Relaxed structures: R3m GeTe(11-20) on P3221 SiO2(01-11)

4 cells of GeTe(11-20) on 3 of SiO2(01-11), with [1-102] along [1-213]; the film is strained by +1.1% and −4.6% in the plane and +1.4% along its normal. The learned potential PET-MAD placed the film on the substrate, for up to three pairs of terminations. DFT then relaxed up to 6 Å on each side of the interface, with the rest of the substrate held and the rest of the film rigid, and the same atoms of each slab alone.

The interface (44 Ge, 108 O, 54 Si and 44 Te atoms), relaxed in r2SCAN+rVV10:
250
Lattice="-2.437 6.8404 0 -12.185 -6.8404 0 0 0 56" pbc="T T F"
O -13.514 -1.362 7.054
O -8.64 -1.362 7.054
O -3.766 -1.362 7.054
O -10.377 -3.368 7.853
O -7.94 3.472 7.853
O -3.065 3.472 7.853
Si -9.454 -2.025 8.168
Si -4.58 -2.025 8.168
Si -2.143 4.815 8.168
O -12.298 -5.225 8.318
O -9.861 1.616 8.318
O -4.987 1.616 8.318
Si -10.875 -4.575 8.738
Si -8.438 2.265 8.738
Si -3.564 2.265 8.738
O -12.319 0.99 8.867
O -7.445 0.99 8.867
O -2.571 0.99 8.867
O -10.539 -0.976 8.957
O -5.665 -0.976 8.957
Si -10.815 0.562 9.023
Si -5.941 0.562 9.023
Si -1.067 0.562 9.023
O -3.228 5.864 8.957
O -13.479 -2.534 9.526
O -8.605 -2.534 9.526
O -6.168 4.306 9.526
O -11.085 -4.132 10.299
O -8.648 2.708 10.299
O -3.774 2.708 10.299
O -10.47 0.84 10.969
O -5.596 0.84 10.969
O -0.722 0.84 10.969
Si -13.465 -2.137 11.057
Si -8.591 -2.137 11.057
Si -6.154 4.703 11.057
O -12.473 -0.868 11.341
O -7.599 -0.867 11.341
O -2.725 -0.868 11.341
Si -12.012 -4.604 11.491
Si -9.575 2.236 11.491
Si -4.701 2.236 11.491
O -10.006 -1.704 11.692
O -5.132 -1.704 11.692
O -2.695 5.136 11.692
O -13.042 -3.454 11.92
O -8.168 -3.454 11.92
Si -11.025 -0.511 11.911
Si -6.151 -0.511 11.911
Si -1.277 -0.511 11.911
O -5.731 3.386 11.92
O -11.078 -4.918 12.747
O -8.641 1.922 12.747
O -3.767 1.922 12.747
O -11.078 -0.194 13.487
O -6.204 -0.194 13.487
O -1.33 -0.194 13.487
Si -11.053 -4.657 14.342
Si -8.616 2.183 14.342
Si -3.742 2.183 14.342
O -12.947 -1.725 14.491
O -8.073 -1.725 14.491
O -3.199 -1.725 14.491
O -10.093 -3.396 14.663
O -7.656 3.445 14.663
O -2.782 3.444 14.663
Si -12.012 -0.438 14.778
Si -7.138 -0.438 14.778
Si -2.264 -0.438 14.778
O -12.53 -4.321 14.893
O -10.093 2.519 14.893
O -5.219 2.519 14.893
O -12.947 0.849 15.065
O -8.073 0.849 15.065
O -3.199 0.849 15.065
Si -13.49 -3.06 15.213
Si -8.616 -3.06 15.213
Si -6.179 3.78 15.213
O -11.078 -0.683 16.068
O -6.204 -0.683 16.068
O -1.33 -0.683 16.068
O -13.515 -2.799 16.809
O -8.641 -2.799 16.809
O -6.204 4.042 16.809
Si -11.053 -0.421 17.664
Si -6.179 -0.421 17.664
Si -1.305 -0.421 17.664
O -10.51 -4.33 17.812
O -8.073 2.51 17.812
O -3.199 2.51 17.812
O -10.093 0.84 17.984
O -5.219 0.84 17.984
O -0.345 0.84 17.984
Si -9.575 -3.043 18.099
Si -7.138 3.797 18.099
Si -2.264 3.797 18.099
O -12.53 -0.085 18.214
O -7.656 -0.085 18.214
O -2.782 -0.085 18.214
O -10.51 -1.756 18.386
O -5.636 -1.756 18.386
O -3.199 5.085 18.386
Si -11.053 -5.665 18.535
Si -8.616 1.176 18.535
Si -3.742 1.176 18.535
O -8.641 -3.287 19.39
O -6.204 3.553 19.39
O -1.33 3.553 19.39
O -11.078 -5.403 20.13
O -8.641 1.437 20.13
O -3.767 1.437 20.13
Si -13.478 -3 20.982
Si -8.594 -3.005 20.996
Si -6.139 3.874 20.973
O -5.658 -0.029 21.187
O -5.174 5.153 21.212
O -12.511 -1.743 21.298
O -7.625 -1.749 21.314
O -10.497 -0.081 21.259
O -0.645 -0.069 21.37
Si -9.545 1.209 21.45
Si -4.686 1.237 21.437
Si -11.938 -5.568 21.492
O -5.172 -2.627 21.525
O -2.781 4.155 21.497
O -10.066 -2.665 21.565
O -12.948 -4.33 21.702
O -8.031 -4.333 21.712
O -5.564 2.567 21.728
Si -11.056 -1.436 21.939
Si -6.158 -1.396 21.895
Si -3.729 5.397 21.898
O -10.924 -5.566 22.742
O -8.53 0.989 22.681
O -3.698 0.984 22.686
O -11.172 -1.274 23.542
O -6.127 -1.189 23.489
O -3.879 5.418 23.491
Si -8.543 1.22 24.279
Si -3.722 1.168 24.286
Si -10.974 -5.387 24.358
O -13.255 -2.563 24.487
O -7.616 2.519 24.629
O -7.856 -2.689 24.731
O -12.493 -5.043 24.812
Si -12.211 -1.361 24.794
O -5.239 1.448 24.776
O -10.049 1.496 24.776
O -2.852 2.434 24.756
O -9.949 -4.25 24.888
Si -6.953 -1.352 24.878
Si -4.615 5.399 24.913
O -3.204 -0.184 24.978
O -7.951 -0.077 25.017
O -13.014 0.024 24.964
O -5.547 4.077 25.099
Si -1.399 2.911 25.296
Si -8.41 -4.061 25.441
Si -6.18 2.631 25.367
O -3.481 5.497 26.048
O -5.954 -1.403 26.145
O -11.523 -1.667 26.215
Ge -4.891 -0.42 27.286
Ge -11.305 -0.391 27.534
Ge -7.229 -3.648 27.621
Te -6.664 1.863 27.742
Ge -1.508 3.21 27.84
Te -11.419 -5.097 27.943
Te -4.036 5.088 27.969
Te -8.934 -1.625 28.072
Te -12.594 -1.627 29.769
Te -5.416 -1.631 29.849
Ge -0.37 -0.036 29.753
Te -2.9 1.711 29.769
Ge -5.353 3.243 29.806
Ge -10.274 -3.587 29.889
Te -10.278 1.784 29.902
Ge -7.845 -0.196 30.04
Ge -6.618 -3.509 31.908
Ge -4.158 -0.154 31.891
Ge -1.789 3.264 31.892
Te -11.491 -5.043 32.046
Ge -11.528 -0.105 31.989
Te -6.551 1.87 31.96
Te -4.17 5.235 32.02
Te -9.061 -1.616 32.055
Ge -10.297 -3.547 34.069
Te -12.682 -1.57 34.065
Te -5.371 -1.57 34.065
Ge -7.86 -0.127 34.069
Ge -0.548 -0.127 34.069
Te -10.245 1.85 34.065
Te -2.934 1.85 34.065
Ge -5.423 3.293 34.069
Te -11.463 -4.99 36.181
Ge -6.641 -3.547 36.185
Te -9.027 -1.57 36.181
Ge -11.515 -0.127 36.185
Ge -4.204 -0.127 36.185
Te -6.59 1.85 36.181
Ge -1.767 3.293 36.185
Te -4.152 5.27 36.181
Ge -10.297 -3.547 38.301
Te -12.682 -1.57 38.298
Te -5.371 -1.57 38.298
Ge -7.86 -0.127 38.301
Ge -0.548 -0.127 38.301
Te -10.245 1.85 38.298
Te -2.934 1.85 38.298
Ge -5.423 3.293 38.301
Te -11.463 -4.99 40.414
Ge -6.641 -3.547 40.418
Te -9.027 -1.57 40.414
Ge -11.515 -0.127 40.418
Ge -4.204 -0.127 40.418
Te -6.59 1.85 40.414
Ge -1.767 3.293 40.418
Te -4.152 5.27 40.414
Ge -10.297 -3.547 42.534
Te -12.682 -1.57 42.531
Te -5.371 -1.57 42.531
Ge -7.86 -0.127 42.534
Ge -0.549 -0.127 42.534
Te -10.245 1.85 42.531
Te -2.934 1.85 42.531
Ge -5.423 3.293 42.534
Ge -6.465 -3.525 44.508
Ge -11.339 -0.104 44.508
Ge -4.028 -0.104 44.508
Ge -1.591 3.316 44.508
Te -11.486 -5.004 44.598
Te -9.05 -1.584 44.598
Te -6.612 1.836 44.598
Te -4.176 5.256 44.598
Te -12.682 -1.524 46.785
Te -5.371 -1.524 46.785
Te -10.245 1.896 46.785
Te -2.933 1.896 46.785
Ge -10.191 -3.386 47.006
Ge -7.754 0.034 47.006
Ge -0.443 0.034 47.006
Ge -5.317 3.454 47.006
Ge -6.401 -3.399 48.628
Ge -11.275 0.021 48.628
Ge -3.964 0.021 48.628
Ge -1.527 3.441 48.628
Te -11.501 -4.96 48.901
Te -9.064 -1.54 48.901
Te -6.627 1.88 48.901
Te -4.19 5.3 48.901

The strained slab of R3m GeTe(11-20) alone (44 Ge and 44 Te atoms), relaxed in r2SCAN+rVV10:
88
Lattice="-2.437 6.8404 0 -12.185 -6.8404 0 0 0 34.56" pbc="T T F"
Te -11.506 -4.892 6.709
Te -9.069 -1.472 6.71
Te -6.632 1.949 6.71
Te -4.195 5.369 6.709
Ge -6.394 -3.332 6.975
Ge -11.268 0.088 6.974
Ge -3.956 0.088 6.975
Ge -1.52 3.509 6.974
Ge -10.218 -3.305 8.59
Ge -7.78 0.115 8.59
Ge -0.469 0.115 8.589
Ge -5.342 3.537 8.59
Te -12.68 -1.455 8.803
Te -5.369 -1.455 8.804
Te -10.243 1.965 8.804
Te -2.931 1.965 8.803
Te -11.498 -4.945 10.969
Te -9.062 -1.525 10.969
Te -6.624 1.896 10.968
Te -4.188 5.316 10.969
Ge -6.471 -3.471 11.093
Ge -11.345 -0.051 11.093
Ge -4.034 -0.05 11.093
Ge -1.597 3.369 11.093
Ge -10.317 -3.493 13.047
Te -12.702 -1.516 13.043
Te -5.391 -1.516 13.043
Ge -7.88 -0.073 13.047
Ge -0.569 -0.073 13.047
Te -10.265 1.904 13.043
Te -2.954 1.904 13.043
Ge -5.443 3.347 13.047
Te -11.484 -4.936 15.16
Ge -6.661 -3.493 15.164
Te -9.047 -1.516 15.16
Ge -11.535 -0.073 15.164
Ge -4.224 -0.073 15.164
Te -6.61 1.904 15.16
Ge -1.787 3.347 15.164
Te -4.173 5.324 15.16
Ge -10.317 -3.493 17.28
Te -12.702 -1.516 17.276
Te -5.391 -1.516 17.276
Ge -7.88 -0.073 17.28
Ge -0.569 -0.073 17.28
Te -10.265 1.904 17.276
Te -2.954 1.904 17.276
Ge -5.443 3.347 17.28
Te -11.484 -4.936 19.393
Ge -6.661 -3.493 19.397
Te -9.047 -1.516 19.393
Ge -11.535 -0.073 19.397
Ge -4.224 -0.073 19.397
Te -6.61 1.904 19.393
Ge -1.787 3.347 19.397
Te -4.173 5.324 19.393
Ge -10.317 -3.493 21.513
Te -12.702 -1.516 21.509
Te -5.391 -1.516 21.509
Ge -7.88 -0.073 21.513
Ge -0.569 -0.073 21.513
Te -10.265 1.904 21.509
Te -2.954 1.904 21.509
Ge -5.443 3.347 21.513
Ge -6.485 -3.47 23.486
Ge -11.359 -0.05 23.486
Ge -4.048 -0.05 23.486
Ge -1.611 3.37 23.486
Te -11.507 -4.95 23.577
Te -9.07 -1.53 23.577
Te -6.633 1.891 23.577
Te -4.196 5.311 23.577
Te -12.702 -1.469 25.764
Te -5.391 -1.47 25.764
Te -10.265 1.951 25.764
Te -2.954 1.951 25.764
Ge -10.211 -3.332 25.985
Ge -7.774 0.088 25.985
Ge -0.463 0.088 25.985
Ge -5.337 3.509 25.985
Ge -6.421 -3.345 27.607
Ge -11.295 0.075 27.607
Ge -3.984 0.075 27.607
Ge -1.547 3.496 27.607
Te -11.521 -4.906 27.88
Te -9.084 -1.486 27.88
Te -6.647 1.934 27.88
Te -4.21 5.355 27.88
